Relaxed surfaces of Hg8MoZn3Te12 (P1)

Miller indices refer to the conventional cell with roughly a = 7.8 Å, b = 10.1 Å, c = 10.1 Å, alpha = 95.6°, beta = 97.6°, gamma = 82.4°. A slab's termination, or an adsorbate's site, needn't be the most stable one. Unless it was free, the lattice is the bulk crystal's, which may come from another functional.

A (010) slab (32 Hg, 4 Mo, 48 Te and 12 Zn atoms), relaxed in r2SCAN+rVV10 with the first 54 atoms held:
96
Lattice="11.9897 0 0 3.0606 12.9238 0 0 0 35.1801" pbc="T T F"
Hg 12.946 5.229 12.397
Hg 8.481 11.691 12.397
Te 5.946 3.801 12.583
Te 13.471 10.263 12.583
Hg 5.15 6.459 13.203
Hg 12.675 12.921 13.203
Te 10.286 4.868 13.367
Te 5.822 11.33 13.367
Hg 2.079 1.047 13.975
Hg 9.604 7.509 13.975
Te 7.027 0.008 14.359
Te 2.562 6.47 14.359
Zn 6.145 2.452 14.856
Zn 13.671 8.914 14.856
Te 11.412 1.262 15.004
Te 6.947 7.724 15.004
Mo 10.364 3.639 15.766
Mo 5.9 10.101 15.766
Te 3.725 2.298 15.891
Te 11.25 8.76 15.891
Te 7.751 3.694 16.579
Hg 2.578 4.772 16.636
Te 3.286 10.156 16.579
Hg 10.103 11.234 16.636
Hg 6.739 6.254 17.404
Hg 14.264 12.715 17.404
Te 11.985 4.604 17.776
Te 7.52 11.065 17.776
Hg 3.693 0.817 18.306
Hg 11.218 7.279 18.306
Te 4.244 5.943 18.614
Te 11.769 12.405 18.614
Hg 7.864 2.169 18.95
Hg 3.399 8.631 18.95
Te 1.027 0.879 19.289
Te 8.552 7.341 19.289
Zn 12.19 3.267 20.042
Zn 7.726 9.728 20.042
Te 5.316 2.102 20.214
Te 12.842 8.564 20.214
Zn 4.354 4.484 20.816
Zn 11.879 10.945 20.816
Te 9.697 3.129 20.898
Te 5.232 9.591 20.898
Hg 8.474 5.602 21.467
Hg 4.01 12.064 21.467
Te 1.896 4.329 21.748
Te 9.421 10.791 21.748
Hg 5.423 0.436 22.511
Hg 12.948 6.898 22.511
Te 5.948 5.47 22.697
Te 13.473 11.932 22.697
Hg 9.617 1.666 23.316
Hg 5.153 8.128 23.316
Te 4.001 3.963 8.381
Te 11.526 10.425 8.381
Hg 12.128 3.655 8.536
Hg 6.475 4.847 8.485
Hg 7.663 10.117 8.536
Hg 14.001 11.308 8.485
Te 8.879 5.828 8.962
Te 4.414 12.29 8.962
Hg 3.302 6.392 9.636
Hg 10.827 12.854 9.636
Te 5.062 0.243 9.958
Te 12.587 6.705 9.958
Zn 12.219 1.442 10.086
Zn 7.754 7.904 10.085
Zn 4.406 2.676 10.723
Zn 11.931 9.138 10.723
Te 9.686 1.572 10.771
Te 5.221 8.034 10.771
Hg 8.449 4.227 11.344
Hg 3.985 10.689 11.344
Te 1.922 2.647 11.671
Te 9.447 9.109 11.671
Te 2.727 0.253 23.451
Te 10.252 6.716 23.451
Hg 1.955 2.939 24.283
Hg 9.479 9.402 24.283
Te 7.024 1.678 24.409
Te 2.56 8.14 24.409
Zn 6.084 4.124 24.966
Zn 13.609 10.586 24.966
Te 11.3 2.673 25.358
Te 6.835 9.135 25.358
Mo 10.29 5.112 25.564
Mo 5.825 11.575 25.565
Hg 2.142 5.901 26.123
Hg 9.667 12.363 26.123
Te 3.809 3.745 26.237
Te 11.333 10.206 26.236
Te 7.937 5.131 26.565
Te 3.472 11.594 26.565
Te 11.672 6.347 27.323
Te 7.208 12.809 27.324

A (010) slab (32 Hg, 4 Mo, 48 Te and 12 Zn atoms), relaxed in r2SCAN+rVV10 with the first 52 atoms held:
96
Lattice="11.9897 0 0 3.0606 12.9238 0 0 0 34.2779" pbc="T T F"
Te 5.946 3.801 11.681
Te 13.471 10.263 11.681
Hg 5.15 6.459 12.3
Hg 12.675 12.921 12.3
Te 10.286 4.868 12.465
Te 5.822 11.33 12.465
Hg 2.079 1.047 13.073
Hg 9.604 7.509 13.073
Te 7.027 0.008 13.457
Te 2.562 6.47 13.457
Zn 6.145 2.452 13.954
Zn 13.671 8.914 13.954
Te 11.412 1.262 14.102
Te 6.947 7.724 14.102
Mo 10.364 3.639 14.864
Mo 5.9 10.101 14.864
Te 3.725 2.298 14.988
Te 11.25 8.76 14.988
Te 7.751 3.694 15.677
Hg 2.578 4.772 15.733
Te 3.286 10.156 15.677
Hg 10.103 11.234 15.733
Hg 6.739 6.254 16.502
Hg 14.264 12.715 16.502
Te 11.985 4.604 16.874
Te 7.52 11.065 16.874
Hg 3.693 0.817 17.404
Hg 11.218 7.279 17.404
Te 4.244 5.943 17.711
Te 11.769 12.405 17.711
Hg 7.864 2.169 18.048
Hg 3.399 8.631 18.048
Te 1.027 0.879 18.386
Te 8.552 7.341 18.386
Zn 12.19 3.267 19.14
Zn 7.726 9.728 19.14
Te 5.316 2.102 19.312
Te 12.842 8.564 19.312
Zn 4.354 4.484 19.913
Zn 11.879 10.945 19.913
Te 9.697 3.129 19.996
Te 5.232 9.591 19.996
Hg 8.474 5.602 20.565
Hg 4.01 12.064 20.565
Te 1.896 4.329 20.846
Te 9.421 10.791 20.846
Hg 5.423 0.436 21.609
Hg 12.948 6.898 21.609
Te 5.948 5.47 21.795
Te 13.473 11.932 21.795
Hg 9.617 1.666 22.414
Hg 5.153 8.128 22.414
Te 4.468 3.75 7.261
Te 11.993 10.212 7.261
Te 8.255 5.756 7.941
Te 3.79 12.218 7.941
Hg 4.512 6.073 8.433
Hg 10.826 6.248 8.375
Hg 12.038 12.535 8.433
Hg 6.361 12.71 8.375
Te 5.745 0.385 9.147
Te 13.27 6.846 9.147
Zn 12.239 1.347 9.485
Zn 7.774 7.809 9.485
Zn 4.562 2.754 9.637
Zn 12.087 9.215 9.637
Te 9.71 1.718 9.924
Te 5.245 8.18 9.924
Hg 8.36 4.44 10.448
Hg 3.895 10.902 10.448
Te 2.054 2.675 10.722
Te 9.579 9.136 10.722
Hg 12.927 5.266 11.482
Hg 8.462 11.727 11.482
Te 2.727 0.258 22.561
Te 10.252 6.72 22.561
Te 7.013 1.703 23.449
Hg 2.013 2.979 23.403
Te 2.549 8.164 23.449
Hg 9.538 9.441 23.403
Zn 6.126 4.148 24.079
Zn 13.652 10.61 24.079
Te 11.327 2.682 24.455
Te 6.863 9.144 24.455
Mo 10.357 5.13 24.681
Mo 5.893 11.592 24.681
Te 3.849 3.776 25.351
Hg 2.309 6.044 25.369
Te 11.375 10.238 25.351
Hg 9.835 12.507 25.369
Te 8.02 5.008 25.735
Te 3.555 11.47 25.735
Te 11.743 6.367 26.438
Te 7.279 12.829 26.439
Hg 8.705 1.514 26.711
Hg 4.241 7.975 26.71

A (001) slab (32 Hg, 4 Mo, 48 Te and 12 Zn atoms), relaxed in r2SCAN+rVV10 with the first 52 atoms held:
96
Lattice="12.0506 0 0 -3.6003 13.2419 0 0 0 34.1719" pbc="T T F"
Te 9.406 1.987 12.146
Te 1.581 8.608 12.146
Hg 4.059 0.595 12.198
Hg 8.284 7.216 12.198
Hg 0.749 6.008 12.941
Hg 4.974 12.629 12.941
Te 1.421 0.714 13.19
Te 5.647 7.335 13.19
Hg 4.945 4.602 13.733
Hg -2.88 11.223 13.733
Te 10.217 6.282 14.06
Te 2.392 12.903 14.06
Hg 9.258 3.656 14.405
Hg 1.433 10.277 14.405
Te 2.424 4.917 14.96
Te 6.649 11.538 14.96
Mo 1.729 2.333 15.376
Mo 5.954 8.954 15.376
Te 6.767 3.601 15.657
Te -1.059 10.222 15.657
Te 11.249 2.697 16.232
Te 3.423 9.318 16.232
Zn 6.144 1.111 16.26
Zn -1.682 7.732 16.26
Hg 10.456 0.165 17.111
Te 3.634 1.27 17.061
Hg 2.631 6.786 17.111
Te 7.859 7.891 17.061
Hg 6.955 5.339 17.898
Hg -0.87 11.96 17.898
Te 7.781 0.173 18.091
Te -0.044 6.794 18.091
Hg -0.773 4.12 18.705
Hg 3.452 10.741 18.705
Te 4.351 5.577 18.988
Te 8.576 12.198 18.988
Hg 3.567 2.89 19.379
Hg 7.792 9.51 19.379
Te 8.648 4.1 19.776
Te 0.822 10.721 19.776
Zn 7.848 1.636 20.279
Zn 0.022 8.257 20.279
Te 0.975 2.875 20.54
Te 5.2 9.496 20.54
Zn 0.093 0.459 21.155
Te 5.379 1.714 21.221
Zn 4.318 7.08 21.155
Te 9.604 8.335 21.221
Te 9.626 0.615 21.967
Hg 8.504 5.844 22.019
Te 1.8 7.235 21.967
Hg 0.679 12.465 22.019
Hg 3.519 2.264 8.101
Hg 7.744 8.885 8.101
Te 7.321 1.699 8.177
Te -0.505 8.32 8.177
Hg 9.877 1.109 8.454
Hg 2.052 7.73 8.454
Te 0.309 0.394 9.023
Te 4.534 7.015 9.023
Hg -1.235 5.947 9.523
Hg 2.99 12.568 9.523
Te 8.113 5.631 9.789
Te 0.288 12.252 9.789
Hg 3.413 4.638 10.001
Hg 7.638 11.259 10.001
Zn 7.708 3.132 10.443
Zn -0.118 9.753 10.443
Te 0.702 4.265 10.653
Te 4.927 10.886 10.653
Zn -0.112 1.762 11.317
Zn 4.113 8.383 11.317
Te 5.223 3.068 11.439
Te -2.602 9.689 11.439
Hg 0.97 4.656 22.812
Hg 5.195 11.277 22.812
Te 5.858 5.942 22.96
Te -1.968 12.563 22.96
Hg 5.224 3.088 23.706
Hg -2.601 9.709 23.706
Te 10.367 4.707 23.841
Te 2.542 11.328 23.841
Hg 9.497 1.922 24.509
Hg 1.671 8.543 24.509
Te 2.64 3.547 24.808
Te 6.866 10.168 24.808
Mo 1.781 1.047 25.002
Mo 6.006 7.668 25.002
Zn 5.651 0.125 25.349
Zn 9.876 6.746 25.349
Te 7.006 2.273 25.713
Te -0.819 8.894 25.713
Te 11.574 0.966 26.179
Te 3.749 7.587 26.179
Te 7.61 6.498 26.617
Te -0.216 13.119 26.617

A (01-1) slab (32 Hg, 4 Mo, 48 Te and 12 Zn atoms), relaxed in r2SCAN+rVV10 with the first 48 atoms held:
96
Lattice="13.4851 0 0 -0.3876 15.7036 0 0 0 26.8865" pbc="T T F"
Te 5.836 0.064 11.038
Te 5.642 7.916 11.038
Te 12.571 4.043 11.141
Te 12.377 11.894 11.141
Te 10.089 0.143 11.213
Te 3.227 4.057 11.164
Te 0.968 7.741 11.189
Te 9.896 7.995 11.213
Te 3.034 11.909 11.164
Te 0.775 15.593 11.189
Te 7.913 3.851 11.263
Te 7.719 11.703 11.263
Hg 3.458 1.333 11.84
Hg 3.264 9.184 11.84
Zn 7.908 1.338 12.089
Hg 5.605 5.275 12.09
Hg 10.215 5.314 12.053
Zn 7.714 9.19 12.089
Hg 5.412 13.126 12.09
Hg 10.021 13.166 12.053
Hg 12.445 1.402 12.159
Zn 1.146 5.311 12.196
Hg 12.251 9.254 12.159
Zn 0.952 13.163 12.196
Te 7.864 1.229 14.749
Te 3.623 1.599 14.69
Te 7.67 9.08 14.749
Te 3.429 9.451 14.69
Te 1.102 5.399 14.823
Te 0.908 13.251 14.823
Te 5.505 5.253 14.93
Te 10.352 5.301 14.889
Te 5.311 13.105 14.93
Te 10.159 13.153 14.889
Te 12.514 1.269 14.971
Te 12.32 9.121 14.971
Hg 10.121 2.603 15.736
Hg 9.927 10.455 15.736
Mo 5.815 2.709 15.801
Hg 1.284 2.757 15.845
Hg 7.943 6.405 15.761
Zn 12.462 6.617 15.79
Hg 3.327 6.887 15.798
Hg 1.09 10.609 15.845
Mo 5.622 10.561 15.801
Hg 7.749 14.257 15.761
Zn 12.268 14.469 15.79
Hg 3.134 14.739 15.798
Te 3.486 6.699 7.243
Te 3.292 14.55 7.243
Te 5.632 2.468 7.347
Te 7.652 6.673 7.266
Te 5.438 10.32 7.347
Te 7.459 14.525 7.266
Te 1.004 2.718 7.498
Te 12.306 6.334 7.504
Te 0.81 10.57 7.498
Te 12.113 14.186 7.504
Te 10.262 2.759 7.648
Te 10.069 10.611 7.648
Hg 3.565 4.112 8.231
Hg 3.372 11.964 8.231
Hg 1.195 7.802 8.301
Hg 9.947 7.773 8.325
Hg 9.753 15.625 8.326
Hg 1.001 15.654 8.301
Zn 5.759 0.038 8.352
Hg 7.585 4.141 8.376
Zn 5.565 7.89 8.352
Hg 7.391 11.992 8.376
Mo 12.405 3.911 8.472
Mo 12.211 11.763 8.472
Te 5.706 2.489 18.335
Te 5.512 10.34 18.335
Zn 7.788 4.082 18.486
Te 12.661 6.606 18.451
Zn 7.594 11.934 18.486
Te 12.467 14.458 18.451
Zn 1.584 0.316 18.618
Te 9.929 2.585 18.65
Te 3.349 6.613 18.556
Te 7.462 6.628 18.61
Hg 10.063 7.278 18.624
Zn 1.39 8.168 18.618
Te 9.735 10.437 18.65
Te 3.156 14.466 18.556
Te 7.268 14.48 18.61
Hg 9.87 15.13 18.624
Te 1.584 2.869 18.684
Hg 12.459 3.585 18.655
Te 1.391 10.721 18.684
Hg 12.266 11.437 18.655
Hg 5.161 4.775 20.938
Hg 4.967 12.627 20.938
Hg 5.517 0.312 21.14
Hg 5.322 8.163 21.139

A (-111) slab (32 Hg, 4 Mo, 48 Te and 12 Zn atoms, net moment 0.9 μB), relaxed in r2SCAN+rVV10 with the first 54 atoms held:
96
Lattice="11.9897 0 0 -4.4619 12.977 0 0 0 34.4136" pbc="T T F"
Te 3.728 9.847 11.763
Hg 9.617 6.311 11.872
Te -0.575 8.507 12.015
Hg 5.423 4.912 12.326
Te 7.03 7.219 12.588
Hg 0.949 3.287 12.682
Zn 8.818 2.078 13.145
Te 2.764 5.442 13.215
Zn 4.665 0.713 13.61
Te 10.413 4.162 13.555
Hg -4.123 12.151 13.78
Te 6.36 2.708 13.85
Te 2.172 1.294 14.252
Hg 3.696 10.802 14.43
Te 9.781 0.117 14.625
Hg -0.783 9.456 14.664
Te 1.03 11.606 14.998
Hg 7.045 7.929 15.338
Mo 2.842 6.542 15.676
Te -3.278 10.205 15.664
Zn -1.377 5.088 16.03
Te 0.228 7.21 16.143
Te 4.462 8.713 16.184
Hg 6.546 3.522 16.574
Te 8.192 5.798 16.799
Hg 2.092 2.262 16.908
Te 3.89 4.459 17.051
Hg 9.888 0.863 17.362
Te -0.495 3.17 17.624
Hg 0.952 12.215 17.718
Zn -3.169 11.006 18.182
Te 7.228 1.393 18.251
Te 2.888 0.113 18.592
Zn 4.668 9.641 18.646
Hg 0.342 8.102 18.816
Te 6.363 11.636 18.887
Te 2.174 10.222 19.289
Hg 8.16 6.753 19.467
Hg 3.681 5.407 19.701
Te -2.206 9.045 19.661
Te 5.494 7.557 20.034
Hg -0.48 3.88 20.374
Mo 7.306 2.493 20.712
Te 1.186 6.156 20.7
Zn 3.088 1.04 21.067
Te 4.693 3.161 21.179
Te 8.927 4.664 21.22
Hg 6.549 12.45 21.61
Te 0.667 1.749 21.835
Hg 2.095 11.19 21.944
Te 8.354 0.41 22.087
Hg -2.099 9.791 22.399
Te -0.493 12.098 22.66
Hg 5.416 8.166 22.754
Te 2.971 10.895 7.531
Hg 4.142 0.634 7.612
Hg 0.42 10.284 7.647
Te -2.236 10.082 7.908
Te 5.956 8.351 8.435
Hg 8.57 7.568 8.616
Te 1.942 6.879 8.719
Zn 4.485 6.296 8.959
Te 9.973 5.263 9.15
Zn 0.631 4.791 9.335
Te 5.098 3.904 9.649
Hg 7.802 3.608 9.684
Te 1.511 2.487 9.963
Hg 2.263 11.695 10.054
Hg 11.295 0.968 10.33
Mo -1.62 10.538 10.538
Te 8.617 1.11 10.688
Zn 6.108 9.128 10.95
Te 7.783 11.237 11.125
Te -0.089 12.693 11.138
Hg 2.149 7.562 11.479
Zn 1.269 6.787 23.311
Te 7.236 10.375 23.262
Te 2.816 8.984 23.484
Zn 8.898 5.46 23.843
Te -1.27 7.472 23.814
Hg 4.754 4.088 24.003
Hg 0.394 2.961 24.446
Te 6.505 6.271 24.503
Hg 8.138 1.476 24.828
Te 2.237 5.001 24.903
Te 9.854 3.594 25.386
Hg -0.294 12.806 25.469
Mo 7.223 11.48 25.664
Te 5.628 2.131 25.825
Zn 2.9 10.158 25.824
Te 1.294 0.506 25.961
Hg -1.416 9.193 26.04
Te 4.716 12.05 26.244
Hg 4.514 8.168 26.701
Te 7.976 9.508 27.102
Te 0.662 10.669 27.059
